Relaxed point defects in V3N2 (R-3c)

Each is one defect in a periodic cell, named by the atoms that it adds and removes. Nearby atoms may have rearranged, and its site needn't be the most stable one. Unless it was free, the lattice is the bulk crystal's, which may come from another functional.

One interstitial N atom (N33V48), relaxed in r2SCAN with the lattice free:
81
Lattice="4.8479 8.3968 0 0 -16.7936 -0.0001 0 -27.9893 -9.5854" pbc="T T T"
N 0 -41.989 -9.472
N 0 -33.585 -9.472
N 2.43 -29.39 -9.472
V 0.832 -37.846 -8.438
V 0.861 -34.978 -8.392
V 3.208 -33.642 -8.378
V 0.776 -32.14 -8.378
V 3.293 -30.785 -8.378
V 0.793 -29.439 -8.392
V 3.22 -27.953 -8.391
V 0.849 -26.598 -8.391
V 3.209 -25.222 -8.391
V 0.776 -23.753 -8.392
V 3.275 -22.344 -8.438
V 3.171 -19.583 -8.438
N 0.012 -36.391 -7.32
N 2.426 -32.189 -7.308
N 2.424 -23.781 -7.32
N 4.842 -19.601 -7.32
N 2.426 -20.993 -7.195
N 2.426 -26.591 -7.082
N 0.01 -22.385 -7.071
N 4.839 -22.389 -7.071
N 2.428 -18.205 -7.07
V 1.632 -30.827 -5.999
V 1.559 -27.995 -6.013
V 4.076 -26.64 -6.013
V 1.643 -25.138 -6.013
V 3.991 -23.802 -5.998
V 1.68 -22.404 -5.953
V 4.02 -20.934 -5.953
V 1.577 -19.642 -5.953
V 4.076 -18.233 -5.998
V 1.643 -16.764 -5.999
V 4.003 -15.389 -5.999
V 4.059 -12.548 -5.998
N 0.004 -25.188 -4.918
N 0.004 -16.799 -4.918
N 2.421 -12.596 -4.918
N 2.426 -20.993 -4.766
N 2.421 -23.784 -4.686
N 0.011 -19.594 -4.686
N 4.845 -19.602 -4.686
N 2.426 -15.395 -4.696
V 0.774 -23.838 -3.59
V 0.788 -18.14 -3.59
V 3.283 -16.788 -3.611
V 0.792 -15.442 -3.611
V 3.203 -13.957 -3.611
V 0.867 -12.605 -3.59
V 3.214 -11.252 -3.614
V 0.772 -9.753 -3.614
V 3.291 -8.388 -3.614
V 0.845 -20.981 -3.549
V 3.227 -19.63 -3.549
V 3.206 -5.575 -3.549
N 2.426 -9.798 -2.56
N 2.422 -18.18 -2.509
N 0.016 -14 -2.509
N 4.84 -14.006 -2.509
N 0.012 -16.784 -2.296
N 2.43 -12.611 -2.296
N 4.836 0.002 -2.296
N 2.426 -4.2 -2.245
V 1.625 -11.16 -1.256
V 4.007 -9.81 -1.256
V 1.646 -8.422 -1.256
V 1.649 -16.834 -1.194
V 1.569 -14.003 -1.194
V 4.064 -12.65 -1.215
V 4.078 -6.953 -1.215
V 1.561 -5.61 -1.191
V 4.079 -4.244 -1.191
V 1.637 -2.746 -1.191
V 3.984 -1.393 -1.215
V 4.06 1.444 -1.194
N 0.006 -11.189 -0.119
N 2.431 -7.007 -0.119
N 2.426 1.398 -0.109
N 4.841 5.596 -0.118
N 2.426 -9.798 -0.039
